Relaxed surfaces of TaAl2Ag6 (I4/mmm)

Miller indices refer to the conventional cell with roughly a = 2.9 Å, c = 36.1 Å. A slab's termination, or an adsorbate's site, needn't be the most stable one. Unless it was free, the lattice is the bulk crystal's, which may come from another functional.

A (001) slab (6 Ag, 2 Al and 1 Ta atoms), relaxed in r2SCAN with the first 5 atoms held:
9
Lattice="2.8693 0 0 0 2.8693 0 0 0 31.1526" pbc="T T F"
Ta 0 0 11.391
Al 1.435 1.435 13.406
Ag 0 0 15.333
Ag 1.435 1.435 17.464
Ag 0 0 19.537
Ag 0 0 7.544
Al 1.435 1.435 9.391
Ag 1.435 1.435 21.642
Ag 0 0 23.688

A (001) slab with O added as an adsorbate (24 Ag, 8 Al, 1 O and 4 Ta atoms), relaxed in r2SCAN with the first 28 atoms held:
37
Lattice="5.7385 0 0 0 5.7385 0 0 0 31.1526" pbc="T T F"
Ag 0 0 6.215
Ag 2.869 0 6.215
Ag 0 2.869 6.215
Ag 2.869 2.869 6.215
Ag 1.435 1.435 8.26
Ag 4.304 1.435 8.26
Ag 1.435 4.304 8.26
Ag 4.304 4.304 8.26
Ag 0 0 10.366
Ag 2.869 0 10.366
Ag 0 2.869 10.366
Ag 2.869 2.869 10.366
Ag 1.435 1.435 12.439
Ag 4.304 1.435 12.439
Ag 1.435 4.304 12.439
Ag 4.304 4.304 12.439
Ag 0 0 14.57
Ag 2.869 0 14.57
Ag 0 2.869 14.57
Ag 2.869 2.869 14.57
Al 1.435 1.435 16.497
Al 4.304 1.435 16.497
Al 1.435 4.304 16.497
Al 4.304 4.304 16.497
Ta 0 0 18.511
Ta 2.869 0 18.511
Ta 0 2.869 18.511
Ta 2.869 2.869 18.511
Al 1.435 1.435 20.411
Al 4.304 4.304 20.411
Al 4.304 1.435 20.539
Al 1.435 4.304 20.505
O 1.435 4.304 22.275
Ag 2.569 0.571 22.602
Ag 0.301 2.298 22.602
Ag 3.44 3.17 22.602
Ag 5.167 5.438 22.602

A (001) slab with O added as an adsorbate (24 Ag, 8 Al, 1 O and 4 Ta atoms), relaxed in r2SCAN with the first 28 atoms held:
37
Lattice="5.7385 0 0 0 5.7385 0 0 0 31.1526" pbc="T T F"
Ag 0 0 6.294
Ag 2.869 0 6.294
Ag 0 2.869 6.294
Ag 2.869 2.869 6.294
Al 1.435 1.435 8.141
Al 4.304 1.435 8.141
Al 1.435 4.304 8.141
Al 4.304 4.304 8.141
Ta 0 0 10.141
Ta 2.869 0 10.141
Ta 0 2.869 10.141
Ta 2.869 2.869 10.141
Al 1.435 1.435 12.156
Al 4.304 1.435 12.156
Al 1.435 4.304 12.156
Al 4.304 4.304 12.156
Ag 0 0 14.083
Ag 2.869 0 14.083
Ag 0 2.869 14.083
Ag 2.869 2.869 14.083
Ag 1.435 1.435 16.214
Ag 4.304 1.435 16.214
Ag 1.435 4.304 16.214
Ag 4.304 4.304 16.214
Ag 0 0 18.287
Ag 2.869 0 18.287
Ag 0 2.869 18.287
Ag 2.869 2.869 18.287
Ag 1.435 1.435 20.318
Ag 4.304 1.435 20.358
Ag 1.435 4.304 20.358
Ag 4.304 4.304 20.441
Ag 2.897 2.897 22.446
Ag 5.71 2.897 22.446
Ag 2.897 5.71 22.446
Ag 5.71 5.71 22.446
O 1.435 1.435 23.254

A (001) slab (24 Ag, 8 Al and 4 Ta atoms), relaxed in r2SCAN with the first 28 atoms held:
36
Lattice="5.7385 0 0 0 5.7385 0 0 0 31.1526" pbc="T T F"
Ag 0 0 6.215
Ag 2.869 0 6.215
Ag 0 2.869 6.215
Ag 2.869 2.869 6.215
Ag 1.435 1.435 8.26
Ag 4.304 1.435 8.26
Ag 1.435 4.304 8.26
Ag 4.304 4.304 8.26
Ag 0 0 10.366
Ag 2.869 0 10.366
Ag 0 2.869 10.366
Ag 2.869 2.869 10.366
Ag 1.435 1.435 12.439
Ag 4.304 1.435 12.439
Ag 1.435 4.304 12.439
Ag 4.304 4.304 12.439
Ag 0 0 14.57
Ag 2.869 0 14.57
Ag 0 2.869 14.57
Ag 2.869 2.869 14.57
Al 1.435 1.435 16.497
Al 4.304 1.435 16.497
Al 1.435 4.304 16.497
Al 4.304 4.304 16.497
Ta 0 0 18.511
Ta 2.869 0 18.511
Ta 0 2.869 18.511
Ta 2.869 2.869 18.511
Al 1.435 1.435 20.503
Al 4.304 1.435 20.501
Al 1.435 4.304 20.501
Al 4.304 4.304 20.503
Ag 2.848 0.021 22.349
Ag 0.021 2.849 22.349
Ag 2.89 2.89 22.349
Ag 5.718 5.717 22.349
